Relaxed structures from a DFT study of Ti(cyclo[CCHCHCHCHCH]) adsorbed on Al-terminated Al3Ti(110)

They can include metastable forms and reference structures, such as a clean host or a free molecule. Learned potentials proposed many of the starting structures, and made any amorphous part.

A slab (Al66C6H5Ti19, net moment 0.7 μB), relaxed in rev-vdW-DF2 with the first 48 atoms held:
96
Lattice="10.842 0 0 -2.7105 12.9145 0 0 0 25" pbc="T T F"
Al 1.355 2.152 6
Al 4.066 2.152 6
Al 6.776 2.152 6
Al 9.487 2.152 6
Al -1.355 6.457 6
Al 1.355 6.457 6
Al 4.066 6.457 6
Al 6.776 6.457 6
Al -1.355 10.762 6
Al 1.355 10.762 6
Al 4.066 10.762 6
Al 6.776 10.762 6
Al 0 0 7.355
Ti 2.711 0 7.355
Al 5.421 0 7.355
Ti 8.132 0 7.355
Ti 0 4.305 7.355
Al 2.71 4.305 7.355
Ti 5.421 4.305 7.355
Al 8.132 4.305 7.355
Al 0 8.61 7.355
Ti 2.711 8.61 7.355
Al 5.421 8.61 7.355
Ti 8.131 8.61 7.355
Al 1.355 2.152 8.71
Al 4.066 2.152 8.71
Al 6.776 2.152 8.71
Al 9.487 2.152 8.71
Al -1.355 6.457 8.71
Al 1.355 6.457 8.71
Al 4.066 6.457 8.71
Al 6.776 6.457 8.71
Al -1.355 10.762 8.71
Al 1.355 10.762 8.71
Al 4.066 10.762 8.71
Al 6.776 10.762 8.71
Ti 0 0 10.066
Al 2.711 0 10.066
Ti 5.421 0 10.066
Al 8.132 0 10.066
Al 0 4.305 10.066
Ti 2.71 4.305 10.066
Al 5.421 4.305 10.066
Ti 8.132 4.305 10.066
Ti 0 8.61 10.066
Al 2.711 8.61 10.066
Ti 5.421 8.61 10.066
Al 8.131 8.61 10.066
Al 1.355 2.149 11.406
Al 4.069 2.152 11.407
Al 6.781 2.154 11.412
Al 9.487 2.152 11.407
Al -1.351 6.444 11.375
Al 4.057 6.446 11.383
Al 6.772 6.439 11.443
Al 1.36 6.458 11.402
Al -1.351 10.781 11.437
Al 1.368 10.765 11.402
Al 4.067 10.767 11.404
Al 6.783 10.77 11.423
Ti 8.147 8.588 12.645
Ti 2.73 0.004 12.778
Ti 0.003 4.316 12.781
Ti 5.415 4.314 12.782
Ti 2.722 8.614 12.785
Ti 5.44 12.9 12.793
Al 0.015 0.004 12.943
Al 2.708 4.286 12.945
Al 5.443 0.018 12.956
Al 8.129 4.339 13
Al 5.443 8.559 12.956
Al -0.002 8.658 12.985
Al -1.309 6.447 14.037
Al 4.024 6.442 14.017
Al 1.364 2.15 14.065
Al 4.081 2.163 14.062
Al 6.79 2.16 14.069
Al 9.496 2.15 14.062
Al 1.367 6.453 14.05
Al 6.832 10.745 14.14
Al 1.401 10.783 14.068
Al 4.097 10.768 14.05
Al -1.299 10.881 14.177
Al 6.712 6.363 14.329
Ti 8.366 8.659 15.243
C 7.121 7.046 16.17
H 5.425 8.409 16.279
H 8.945 5.861 16.586
C 6.463 8.241 16.585
C 8.477 6.846 16.667
C 7.16 9.311 17.18
C 9.141 7.872 17.374
H 6.652 10.247 17.413
C 8.538 9.138 17.531
H -0.668 7.724 17.7
H -1.751 9.957 17.989

A slab (Al66C6H5Ti19), relaxed in rev-vdW-DF2 with the first 48 atoms held:
96
Lattice="10.842 0 0 -2.7105 12.9145 0 0 0 25" pbc="T T F"
Al 1.355 2.152 6
Al 4.066 2.152 6
Al 6.776 2.152 6
Al 9.487 2.152 6
Al -1.355 6.457 6
Al 1.355 6.457 6
Al 4.066 6.457 6
Al 6.776 6.457 6
Al -1.355 10.762 6
Al 1.355 10.762 6
Al 4.066 10.762 6
Al 6.776 10.762 6
Al 0 0 7.355
Ti 2.711 0 7.355
Al 5.421 0 7.355
Ti 8.132 0 7.355
Ti 0 4.305 7.355
Al 2.71 4.305 7.355
Ti 5.421 4.305 7.355
Al 8.132 4.305 7.355
Al 0 8.61 7.355
Ti 2.711 8.61 7.355
Al 5.421 8.61 7.355
Ti 8.131 8.61 7.355
Al 1.355 2.152 8.71
Al 4.066 2.152 8.71
Al 6.776 2.152 8.71
Al 9.487 2.152 8.71
Al -1.355 6.457 8.71
Al 1.355 6.457 8.71
Al 4.066 6.457 8.71
Al 6.776 6.457 8.71
Al -1.355 10.762 8.71
Al 1.355 10.762 8.71
Al 4.066 10.762 8.71
Al 6.776 10.762 8.71
Ti 0 0 10.066
Al 2.711 0 10.066
Ti 5.421 0 10.066
Al 8.132 0 10.066
Al 0 4.305 10.066
Ti 2.71 4.305 10.066
Al 5.421 4.305 10.066
Ti 8.132 4.305 10.066
Ti 0 8.61 10.066
Al 2.711 8.61 10.066
Ti 5.421 8.61 10.066
Al 8.131 8.61 10.066
Al 1.357 2.176 11.425
Al 4.06 2.16 11.401
Al 6.769 2.152 11.403
Al 9.475 2.17 11.439
Al -1.351 6.456 11.401
Al 1.36 6.457 11.405
Al 4.069 6.458 11.409
Al 6.784 6.453 11.411
Al -1.34 10.738 11.394
Al 1.357 10.763 11.397
Al 4.056 10.765 11.379
Al 6.768 10.735 11.454
Al 8.113 12.879 12.726
Ti 2.689 0.004 12.809
Ti 0.007 4.327 12.765
Ti 5.43 4.309 12.787
Ti 2.713 8.607 12.773
Ti 8.146 8.594 12.757
Ti 5.408 12.909 12.778
Al 5.411 0.012 12.949
Al 2.713 4.303 12.953
Al 8.148 4.293 12.988
Al 0.001 8.611 12.97
Al 5.431 8.601 12.968
Al 4.086 2.164 14.048
Al 6.793 2.154 14.046
Al 1.359 10.759 14.037
Al 4.041 10.757 14.003
Al 9.531 2.077 14.132
Al 1.368 2.183 14.11
Al -1.353 6.464 14.055
Al 1.364 6.456 14.061
Al 4.067 6.45 14.067
Al 6.784 6.466 14.068
Al -1.366 10.771 14.054
Al 6.758 10.698 14.31
Ti 0.218 0.031 15.343
C 7.054 11.344 16.184
H 5.36 12.713 16.212
C 6.38 12.541 16.57
H -1.99 10.152 16.681
C 8.382 11.136 16.754
C 9.769 0.698 17.184
H 9.258 1.642 17.377
C -1.824 12.162 17.485
C 0.285 0.521 17.603
H -0.805 12.014 17.85
H 0.822 1.343 18.076

A slab (Al66C6H5Ti19, net moment 0.6 μB), relaxed in rev-vdW-DF2 with the first 48 atoms held:
96
Lattice="10.842 0 0 -2.7105 12.9145 0 0 0 25" pbc="T T F"
Al 1.355 2.152 6
Al 4.066 2.152 6
Al 6.776 2.152 6
Al 9.487 2.152 6
Al -1.355 6.457 6
Al 1.355 6.457 6
Al 4.066 6.457 6
Al 6.776 6.457 6
Al -1.355 10.762 6
Al 1.355 10.762 6
Al 4.066 10.762 6
Al 6.776 10.762 6
Al 0 0 7.355
Ti 2.711 0 7.355
Al 5.421 0 7.355
Ti 8.132 0 7.355
Ti 0 4.305 7.355
Al 2.71 4.305 7.355
Ti 5.421 4.305 7.355
Al 8.132 4.305 7.355
Al 0 8.61 7.355
Ti 2.711 8.61 7.355
Al 5.421 8.61 7.355
Ti 8.131 8.61 7.355
Al 1.355 2.152 8.71
Al 4.066 2.152 8.71
Al 6.776 2.152 8.71
Al 9.487 2.152 8.71
Al -1.355 6.457 8.71
Al 1.355 6.457 8.71
Al 4.066 6.457 8.71
Al 6.776 6.457 8.71
Al -1.355 10.762 8.71
Al 1.355 10.762 8.71
Al 4.066 10.762 8.71
Al 6.776 10.762 8.71
Ti 0 0 10.066
Al 2.711 0 10.066
Ti 5.421 0 10.066
Al 8.132 0 10.066
Al 0 4.305 10.066
Ti 2.71 4.305 10.066
Al 5.421 4.305 10.066
Ti 8.132 4.305 10.066
Ti 0 8.61 10.066
Al 2.711 8.61 10.066
Ti 5.421 8.61 10.066
Al 8.131 8.61 10.066
Al 6.776 2.169 11.332
Al 1.349 2.149 11.403
Al 9.479 2.159 11.429
Al 1.351 6.449 11.413
Al -1.356 6.463 11.416
Al 4.059 6.46 11.404
Al 6.769 6.464 11.406
Al 4.061 10.744 11.422
Al -1.368 10.753 11.409
Al 1.344 10.768 11.394
Al 6.76 10.758 11.428
Al 4.063 2.139 11.495
Ti 8.103 0.014 12.727
Ti 5.403 4.329 12.74
Ti -0.048 12.9 12.744
Ti -0.017 4.281 12.804
Ti 2.675 8.607 12.776
Ti 8.098 8.62 12.802
Al 8.133 4.36 12.926
Al 2.673 12.911 12.922
Al 8.109 12.903 12.893
Al 2.704 4.268 13.029
Al -0.039 8.579 12.963
Al 5.394 8.627 12.967
Al 6.725 2.343 13.954
Al 1.287 10.747 14.025
Al 1.327 2.101 14.055
Al 9.444 2.066 14.1
Al 1.324 6.449 14.065
Al 4.041 6.455 14.055
Al 6.744 6.461 14.062
Al 9.46 6.465 14.085
Al 3.961 10.664 14.143
Al -1.409 10.771 14.058
Al 6.696 10.842 14.109
Al 4.035 2.043 14.352
Ti 7.033 0.177 15.303
C 5.096 1.361 15.985
H 6.387 3.135 16.231
H 1.362 12.375 16.153
C 4.967 0.024 16.436
C 6.316 2.05 16.375
C 7.278 1.418 17.243
C 3.261 12.262 17.197
H 3.104 11.235 17.522
C 7.109 0.077 17.634
H 8.158 1.977 17.564
H 5.162 12.499 18.237

A slab (Al66C6H5Ti19), relaxed in rev-vdW-DF2 with the first 48 atoms held:
96
Lattice="10.842 0 0 -2.7105 12.9145 0 0 0 25" pbc="T T F"
Al 1.355 2.152 6
Al 4.066 2.152 6
Al 6.776 2.152 6
Al 9.487 2.152 6
Al -1.355 6.457 6
Al 1.355 6.457 6
Al 4.066 6.457 6
Al 6.776 6.457 6
Al -1.355 10.762 6
Al 1.355 10.762 6
Al 4.066 10.762 6
Al 6.776 10.762 6
Al 0 0 7.355
Ti 2.711 0 7.355
Al 5.421 0 7.355
Ti 8.132 0 7.355
Ti 0 4.305 7.355
Al 2.71 4.305 7.355
Ti 5.421 4.305 7.355
Al 8.132 4.305 7.355
Al 0 8.61 7.355
Ti 2.711 8.61 7.355
Al 5.421 8.61 7.355
Ti 8.131 8.61 7.355
Al 1.355 2.152 8.71
Al 4.066 2.152 8.71
Al 6.776 2.152 8.71
Al 9.487 2.152 8.71
Al -1.355 6.457 8.71
Al 1.355 6.457 8.71
Al 4.066 6.457 8.71
Al 6.776 6.457 8.71
Al -1.355 10.762 8.71
Al 1.355 10.762 8.71
Al 4.066 10.762 8.71
Al 6.776 10.762 8.71
Ti 0 0 10.066
Al 2.711 0 10.066
Ti 5.421 0 10.066
Al 8.132 0 10.066
Al 0 4.305 10.066
Ti 2.71 4.305 10.066
Al 5.421 4.305 10.066
Ti 8.132 4.305 10.066
Ti 0 8.61 10.066
Al 2.711 8.61 10.066
Ti 5.421 8.61 10.066
Al 8.131 8.61 10.066
Al 1.36 2.139 11.377
Al 6.767 2.141 11.382
Al 9.482 2.135 11.444
Al 4.07 2.153 11.402
Al -1.349 6.466 11.423
Al 1.359 6.476 11.439
Al 4.078 6.461 11.402
Al 6.776 6.463 11.403
Al -1.355 10.762 11.407
Al 1.354 10.759 11.406
Al 4.069 10.762 11.407
Al 6.781 10.764 11.412
Ti 0.013 4.282 12.64
Ti 2.713 0.011 12.783
Ti 8.125 0.01 12.783
Ti 5.431 4.309 12.785
Ti 2.73 8.616 12.777
Ti 8.151 8.595 12.793
Al 0.015 8.613 12.942
Al 2.708 12.896 12.946
Al -0.003 0.037 13.004
Al 8.152 4.254 12.951
Al 2.704 4.354 12.986
Al 5.442 8.627 12.957
Al 1.399 2.146 14.042
Al 6.733 2.138 14.016
Al 6.808 6.463 14.049
Al 4.076 2.149 14.051
Al -1.296 6.436 14.142
Al 4.11 6.477 14.068
Al -1.347 10.759 14.062
Al 1.363 10.759 14.065
Al 4.081 10.773 14.062
Al 6.791 10.77 14.069
Al 1.411 6.582 14.183
Al 9.425 2.069 14.326
Ti 0.239 4.366 15.253
C 9.814 2.765 16.167
H 8.117 4.129 16.236
H 0.786 1.579 16.625
C 9.15 3.964 16.561
C 0.317 2.565 16.691
C -1.005 5.038 17.161
C 0.968 3.596 17.403
H 9.325 5.975 17.382
C 0.365 4.865 17.538
H 1.995 3.45 17.749
H 0.91 5.687 17.999
